Relaxed structures: Im-3m Nb(110) on Pnma LaScO3(001)

6 cells of Nb(110) on 1 of LaScO3(001), with [1-1-1] along [100]; the film is strained by +1.4% and +0.2% in the plane and −1.3% along its normal. The learned potential PET-MAD placed the film on the substrate, for up to three pairs of terminations. DFT then relaxed up to 6 Å on each side of the interface, with the rest of the substrate held and the rest of the film rigid, and the same atoms of each slab alone.

The interface (14 La, 30 Nb, 42 O and 14 Sc atoms), relaxed in r2SCAN+rVV10:
100
Lattice="5.7861 0 0 0 8.0829 0 0 0 43.2" pbc="T T F"
O 3.635 0.083 6.695
O 1.977 3.937 6.763
O 0.246 6.12 7.205
La 2.69 6.165 7.605
La 3.037 2.162 7.654
Sc 0.191 4.121 7.68
Sc 5.449 8.001 7.653
O 5.593 2.027 7.935
O 4.074 4.418 8.729
O 4.284 7.495 9.138
O 1.315 7.734 9.179
O 1.11 4.314 9.437
O 2.726 2.021 9.964
La 5.61 6.052 10.44
La 0.249 2.026 10.518
Sc 2.928 4.052 10.502
Sc 2.899 8.072 10.523
O 3.047 6.041 11.085
O 4.627 3.619 11.632
O 4.588 0.496 11.712
O 1.713 0.427 12.175
O 1.713 3.614 12.175
O 0.188 6.062 12.768
Sc 0 0 13.332
La 3.147 2.021 13.27
Sc 0 4.041 13.332
La 2.639 6.062 13.394
O 5.598 2.021 13.896
O 4.073 4.469 14.488
O 4.073 7.655 14.488
O 1.18 4.469 15.011
O 1.18 7.655 15.011
O 2.705 2.021 15.604
La 5.532 6.062 16.106
Sc 2.893 0 16.168
La 0.254 2.021 16.23
Sc 2.893 4.041 16.168
O 3.081 6.062 16.732
O 4.606 0.427 17.325
O 4.606 3.614 17.325
O 1.713 0.427 17.848
O 1.713 3.614 17.848
O 0.188 6.062 18.44
La 3.147 2.021 18.942
Sc 0 0 19.004
Sc 0 4.041 19.004
La 2.639 6.062 19.066
O 5.598 2.021 19.568
O 4.073 4.469 20.161
O 4.073 7.655 20.161
O 1.188 7.637 20.646
O 1.168 4.447 20.688
O 2.739 2.028 21.279
Sc 2.865 0 21.817
Sc 2.882 4.042 21.823
La 5.549 6.061 21.804
La 0.199 2.03 21.9
O 3.073 6.063 22.36
O 4.566 3.621 23.061
O 4.487 0.413 23.159
O 1.533 0.509 23.325
O 1.647 3.639 23.496
O 0.213 6.068 24.113
La 3.049 2.002 24.528
Sc 0.065 0.031 24.721
Sc 5.784 4.016 24.731
La 2.693 6.007 24.713
O 5.679 2.015 25.435
O 3.987 4.106 25.925
O 1.783 8.07 26.002
Nb 1.383 1.903 27.303
Nb 4.393 2.15 27.331
Nb 2.373 4.566 27.461
Nb 3.393 7.57 27.474
Nb 5.301 4.85 27.552
Nb 0.463 7.305 27.593
Nb 2.418 0.723 29.722
Nb 5.293 0.704 29.718
Nb 0.456 3.364 29.711
Nb 3.331 3.361 29.723
Nb 1.428 6.064 29.789
Nb 4.326 6.084 29.786
Nb 1.428 2.042 32.01
Nb 4.321 2.042 32.01
Nb 2.392 4.736 32.01
Nb 5.285 4.736 32.01
Nb 0.464 7.43 32.01
Nb 3.357 7.43 32.01
Nb 2.394 0.696 34.33
Nb 5.287 0.696 34.33
Nb 0.465 3.39 34.33
Nb 3.358 3.39 34.33
Nb 1.43 6.084 34.33
Nb 4.323 6.084 34.33
Nb 1.431 2.042 36.532
Nb 4.324 2.042 36.532
Nb 2.395 4.737 36.532
Nb 5.289 4.737 36.532
Nb 0.467 7.431 36.532
Nb 3.36 7.431 36.532

The slab of Pnma LaScO3(001) alone (14 La, 42 O and 14 Sc atoms), relaxed in r2SCAN+rVV10:
70
Lattice="5.7861 0 0 0 8.0829 0 0 0 32" pbc="T T F"
O 3.635 0.083 6.528
O 1.977 3.937 6.596
O 0.246 6.12 7.038
La 2.69 6.165 7.439
La 3.037 2.162 7.487
Sc 0.191 4.121 7.513
Sc 5.449 8.001 7.486
O 5.593 2.027 7.768
O 4.074 4.418 8.562
O 4.284 7.495 8.971
O 1.315 7.734 9.012
O 1.11 4.314 9.27
O 2.726 2.021 9.798
Sc 2.928 4.052 10.335
La 5.61 6.052 10.273
La 0.249 2.026 10.351
Sc 2.899 8.072 10.357
O 3.047 6.041 10.918
O 4.588 0.496 11.546
O 4.627 3.619 11.466
O 1.713 0.427 12.008
O 1.713 3.614 12.008
O 0.188 6.062 12.601
La 3.147 2.021 13.103
Sc 0 0 13.165
Sc 0 4.041 13.165
La 2.639 6.062 13.227
O 5.598 2.021 13.729
O 4.073 4.469 14.322
O 4.073 7.655 14.322
O 1.18 4.469 14.844
O 1.18 7.655 14.844
O 2.705 2.021 15.437
La 5.532 6.062 15.939
Sc 2.893 0 16.001
Sc 2.893 4.041 16.001
La 0.254 2.021 16.063
O 3.081 6.062 16.565
O 4.606 0.427 17.158
O 4.606 3.614 17.158
O 1.713 0.427 17.681
O 1.713 3.614 17.681
O 0.188 6.062 18.273
Sc 0 0 18.837
La 3.147 2.021 18.775
Sc 0 4.041 18.837
La 2.639 6.062 18.9
O 5.598 2.021 19.401
O 4.073 4.469 19.994
O 4.073 7.655 19.994
O 1.149 4.449 20.548
O 1.187 7.602 20.468
O 2.775 2.039 21.11
Sc 2.884 0.009 21.645
La 0.167 2.031 21.733
Sc 2.858 4.032 21.669
La 5.539 6.065 21.667
O 3.034 6.06 22.194
O 4.658 3.76 22.754
O 4.476 0.308 23.007
O 1.499 0.577 23.03
O 1.704 3.668 23.442
O 0.174 6.054 24.242
Sc 0.33 0.081 24.526
La 3.092 1.927 24.547
Sc 5.595 3.964 24.504
La 2.763 5.93 24.515
O 5.546 1.965 24.959
O 3.809 4.151 25.419
O 2.147 8.005 25.469

The strained slab of Im-3m Nb(110) alone (30 Nb atoms), relaxed in r2SCAN+rVV10:
30
Lattice="5.7861 0 0 0 8.0829 0 0 0 22.4" pbc="T T F"
Nb 0.169 1.879 6.701
Nb 3.062 1.879 6.701
Nb 1.133 4.573 6.701
Nb 4.026 4.573 6.701
Nb 2.097 7.267 6.701
Nb 4.99 7.267 6.701
Nb 1.133 0.531 8.906
Nb 4.026 0.531 8.906
Nb 2.097 3.226 8.906
Nb 4.99 3.226 8.906
Nb 0.169 5.92 8.906
Nb 3.062 5.92 8.906
Nb 0.169 1.878 11.198
Nb 3.062 1.878 11.198
Nb 1.133 4.573 11.198
Nb 4.026 4.573 11.198
Nb 2.097 7.267 11.198
Nb 4.99 7.267 11.198
Nb 1.135 0.532 13.519
Nb 4.028 0.532 13.519
Nb 2.099 3.227 13.519
Nb 4.992 3.227 13.519
Nb 0.17 5.921 13.519
Nb 3.064 5.921 13.519
Nb 0.172 1.879 15.72
Nb 3.065 1.879 15.72
Nb 1.136 4.574 15.72
Nb 4.029 4.574 15.72
Nb 2.101 7.268 15.72
Nb 4.994 7.268 15.72

The interface (14 La, 30 Nb, 42 O and 14 Sc atoms), relaxed in r2SCAN+rVV10:
100
Lattice="5.7861 0 0 0 8.0829 0 0 0 43.2" pbc="T T F"
O 2.027 0.126 6.644
O 2.025 3.919 6.64
O 0.11 6.065 7.084
La 2.761 6.067 7.383
La 3.05 2.028 7.457
Sc 0.2 4.091 7.54
Sc 0.201 8.038 7.542
O 5.535 2.023 7.683
O 4.121 4.442 8.649
O 4.125 7.679 8.652
O 1.122 4.363 9.276
O 1.125 7.756 9.272
O 2.673 2.022 9.753
La 5.508 6.062 10.226
Sc 2.917 4.045 10.312
Sc 2.918 8.081 10.312
La 0.252 2.023 10.376
O 3.098 6.063 10.872
O 4.594 0.462 11.486
O 4.593 3.58 11.486
O 1.713 0.427 11.987
O 1.713 3.614 11.987
O 0.188 6.062 12.579
Sc 0 0 13.143
La 3.147 2.021 13.081
Sc 0 4.041 13.143
La 2.639 6.062 13.206
O 5.598 2.021 13.707
O 4.073 4.469 14.3
O 4.073 7.655 14.3
O 1.18 4.469 14.823
O 1.18 7.655 14.823
O 2.705 2.021 15.415
La 5.532 6.062 15.917
Sc 2.893 0 15.979
La 0.254 2.021 16.042
Sc 2.893 4.041 15.979
O 3.081 6.062 16.544
O 4.606 0.427 17.136
O 4.606 3.614 17.136
O 1.713 0.427 17.659
O 1.713 3.614 17.659
O 0.188 6.062 18.252
Sc 0 0 18.816
La 3.147 2.021 18.753
Sc 0 4.041 18.816
La 2.639 6.062 18.878
O 5.598 2.021 19.38
O 4.073 4.469 19.972
O 4.073 7.655 19.972
O 1.184 4.435 20.487
O 1.176 7.681 20.493
O 2.708 2.016 21.095
La 5.526 6.042 21.547
Sc 2.886 0.021 21.646
La 0.247 2.017 21.72
Sc 2.899 4.014 21.655
O 3.06 6.06 22.097
O 4.66 3.644 22.748
O 4.58 0.405 22.843
O 1.69 0.399 23.374
O 1.715 3.632 23.365
O 0.186 6.069 23.881
La 2.663 6.105 24.4
Sc 5.75 4.077 24.478
Sc 5.735 8.059 24.474
La 3.092 2.035 24.576
O 5.6 2.014 25.083
O 3.898 4.342 25.308
O 3.922 7.726 25.627
Nb 0.133 2.006 27.141
Nb 3.958 4.577 27.296
Nb 4.907 7.301 27.412
Nb 1.977 7.382 27.44
Nb 1.067 4.715 27.592
Nb 2.953 1.997 27.75
Nb 1.08 0.571 29.709
Nb 4.971 3.293 29.736
Nb 2.999 6.025 29.738
Nb 4.011 0.606 29.753
Nb 2.07 3.319 29.797
Nb 0.102 5.991 29.775
Nb 0.143 1.946 32.013
Nb 3.036 1.946 32.013
Nb 1.107 4.64 32.013
Nb 4 4.64 32.013
Nb 2.071 7.335 32.013
Nb 4.964 7.335 32.013
Nb 1.109 0.6 34.333
Nb 4.002 0.6 34.333
Nb 2.073 3.294 34.333
Nb 4.966 3.294 34.333
Nb 0.144 5.989 34.333
Nb 3.038 5.989 34.333
Nb 0.146 1.947 36.535
Nb 3.039 1.947 36.535
Nb 1.11 4.641 36.535
Nb 4.003 4.641 36.535
Nb 2.075 7.335 36.535
Nb 4.968 7.335 36.535

The slab of Pnma LaScO3(001) alone (14 La, 42 O and 14 Sc atoms), relaxed in r2SCAN+rVV10:
70
Lattice="5.7861 0 0 0 8.0829 0 0 0 32" pbc="T T F"
O 2.027 0.126 6.666
O 2.025 3.919 6.662
O 0.11 6.065 7.107
La 2.761 6.067 7.405
La 3.05 2.028 7.479
Sc 0.2 4.091 7.563
Sc 0.201 8.038 7.564
O 5.535 2.023 7.705
O 4.121 4.442 8.671
O 4.125 7.679 8.674
O 1.122 4.363 9.298
O 1.125 7.756 9.294
O 2.673 2.022 9.775
La 5.508 6.062 10.249
Sc 2.917 4.045 10.335
Sc 2.918 8.081 10.335
La 0.252 2.023 10.399
O 3.098 6.063 10.894
O 4.594 0.462 11.508
O 4.593 3.58 11.508
O 1.713 0.427 12.009
O 1.713 3.614 12.009
O 0.188 6.062 12.601
La 3.147 2.021 13.103
Sc 0 0 13.166
Sc 0 4.041 13.166
La 2.639 6.062 13.228
O 5.598 2.021 13.73
O 4.073 4.469 14.322
O 4.073 7.655 14.322
O 1.18 4.469 14.845
O 1.18 7.655 14.845
O 2.705 2.021 15.438
La 5.532 6.062 15.94
Sc 2.893 0 16.002
Sc 2.893 4.041 16.002
La 0.254 2.021 16.064
O 3.081 6.062 16.566
O 4.606 0.427 17.159
O 4.606 3.614 17.159
O 1.713 0.427 17.681
O 1.713 3.614 17.681
O 0.188 6.062 18.274
Sc 0 0 18.838
La 3.147 2.021 18.776
Sc 0 4.041 18.838
La 2.639 6.062 18.9
O 5.598 2.021 19.402
O 4.073 4.469 19.995
O 4.073 7.655 19.995
O 1.193 4.486 20.502
O 1.193 7.638 20.502
O 2.701 2.02 21.14
La 5.565 6.062 21.649
Sc 2.884 0.006 21.681
La 0.259 2.02 21.718
Sc 2.884 4.035 21.681
O 3.118 6.062 22.24
O 4.678 0.337 22.716
O 4.678 3.704 22.716
O 1.635 0.309 23.332
O 1.635 3.731 23.332
O 0.157 6.061 24.329
Sc 5.532 0.074 24.477
Sc 5.532 3.966 24.477
La 2.696 6.061 24.519
La 2.673 2.02 24.723
O 0.255 2.02 25.043
O 3.716 4.115 25.343
O 3.716 8.007 25.343
